Relaxed structures: I4/mmm WSi2(001) on Im-3m W(110)

5 cells of WSi2(001) on 7 of W(110), with [110] along [1-10]; the film is strained by −1.4% and −2.4% in the plane and +0.8% along its normal. The learned potential PET-MAD placed the film on the substrate, for up to three pairs of terminations. DFT then relaxed up to 6 Å on each side of the interface, with the rest of the substrate held and the rest of the film rigid, and the same atoms of each slab alone.

The interface (30 Si and 57 W atoms), relaxed in r2SCAN+rVV10:
87
Lattice="-3.6475 2.5792 0 -8.2069 -7.7376 0 0 0 38.4" pbc="T T F"
W -10.03 -6.445 7.47
W -7.294 -6.445 7.47
W -8.206 -3.866 7.47
W -5.47 -3.866 7.47
W -6.382 -1.287 7.47
W -3.647 -1.287 7.47
W -4.559 1.292 7.47
W -8.206 -7.736 9.621
W -9.118 -5.157 9.621
W -6.382 -5.157 9.621
W -7.294 -2.578 9.621
W -4.558 -2.578 9.621
W -5.47 0.001 9.621
W -2.734 0.001 9.621
W -7.295 -6.448 11.849
W -8.207 -3.869 11.849
W -5.471 -3.869 11.849
W -6.383 -1.29 11.849
W -3.648 -1.29 11.849
W -4.559 1.29 11.849
W -1.824 1.29 11.849
W -9.106 -5.168 14.086
W -6.377 -5.161 14.096
W -7.304 -2.575 14.095
W -4.574 -2.569 14.084
W -5.481 0.008 14.091
W -2.736 -0.001 14.098
W -3.638 2.571 14.089
W -7.259 -6.472 16.311
W -8.192 -3.879 16.34
W -5.493 -3.855 16.336
W -6.423 -1.263 16.307
W -3.674 -1.267 16.325
W -4.558 1.288 16.344
W -1.796 1.267 16.32
W -9.03 -5.216 18.499
W -4.652 -2.516 18.493
W -5.54 0.056 18.528
W -3.577 2.519 18.517
W -6.343 -5.181 18.572
W -7.349 -2.547 18.561
W -2.73 -0.005 18.592
Si -9.995 -4.33 20.572
Si -6.807 -3.828 20.62
Si -3.641 -3.342 20.567
Si -4.256 -0.268 20.604
Si -1.174 0.362 20.594
W -8.638 -2.542 21.847
W -8.117 -5.611 21.877
W -5.513 -2.046 21.879
W -2.421 -1.514 21.853
W -3.009 1.597 21.86
Si -9.938 -4.33 23.152
Si -6.814 -3.83 23.161
Si -3.693 -3.328 23.151
Si -4.252 -0.227 23.156
Si -1.177 0.31 23.155
Si -8.102 -5.629 24.463
Si -8.64 -2.539 24.46
Si -5.532 -2.027 24.464
Si -2.436 -1.51 24.46
Si -2.992 1.594 24.461
W -9.917 -4.344 25.788
W -6.817 -3.828 25.788
W -3.716 -3.312 25.788
W -4.264 -0.217 25.788
W -1.163 0.299 25.788
Si -8.093 -5.635 27.094
Si -8.64 -2.54 27.094
Si -5.54 -2.024 27.094
Si -2.439 -1.508 27.094
Si -2.986 1.587 27.094
Si -9.915 -4.346 28.411
Si -6.815 -3.83 28.411
Si -3.714 -3.314 28.411
Si -4.262 -0.219 28.411
Si -1.161 0.297 28.411
W -8.092 -5.635 29.659
W -8.64 -2.54 29.659
W -5.539 -2.024 29.659
W -2.439 -1.508 29.659
W -2.986 1.587 29.659
Si -9.913 -4.346 30.988
Si -6.813 -3.83 30.988
Si -3.712 -3.314 30.988
Si -4.259 -0.219 30.988
Si -1.159 0.297 30.988

The strained slab of I4/mmm WSi2(001) alone (30 Si and 15 W atoms), relaxed in r2SCAN+rVV10:
45
Lattice="-3.6475 2.5792 0 -8.2069 -7.7376 0 0 0 24" pbc="T T F"
Si -9.922 -4.34 6.787
Si -6.822 -3.824 6.787
Si -3.721 -3.308 6.787
Si -4.269 -0.213 6.787
Si -1.168 0.303 6.787
W -8.098 -5.629 8.099
W -8.646 -2.534 8.099
W -5.545 -2.018 8.099
W -2.445 -1.502 8.099
W -2.992 1.593 8.099
Si -9.922 -4.34 9.367
Si -6.822 -3.824 9.367
Si -3.722 -3.308 9.367
Si -4.269 -0.213 9.367
Si -1.168 0.303 9.367
Si -8.099 -5.628 10.668
Si -8.646 -2.533 10.668
Si -5.546 -2.018 10.668
Si -2.445 -1.502 10.668
Si -2.993 1.593 10.668
W -9.923 -4.339 12
W -6.822 -3.823 12
W -3.722 -3.307 12
W -4.269 -0.212 12
W -1.169 0.304 12
Si -8.098 -5.63 13.307
Si -8.646 -2.535 13.307
Si -5.545 -2.019 13.307
Si -2.445 -1.503 13.307
Si -2.992 1.592 13.307
Si -9.921 -4.341 14.623
Si -6.82 -3.825 14.623
Si -3.72 -3.309 14.623
Si -4.267 -0.214 14.623
Si -1.167 0.302 14.623
W -8.098 -5.63 15.871
W -8.645 -2.535 15.871
W -5.545 -2.019 15.871
W -2.445 -1.503 15.871
W -2.992 1.592 15.871
Si -9.919 -4.341 17.201
Si -6.818 -3.825 17.201
Si -3.718 -3.309 17.201
Si -4.265 -0.214 17.201
Si -1.165 0.302 17.201
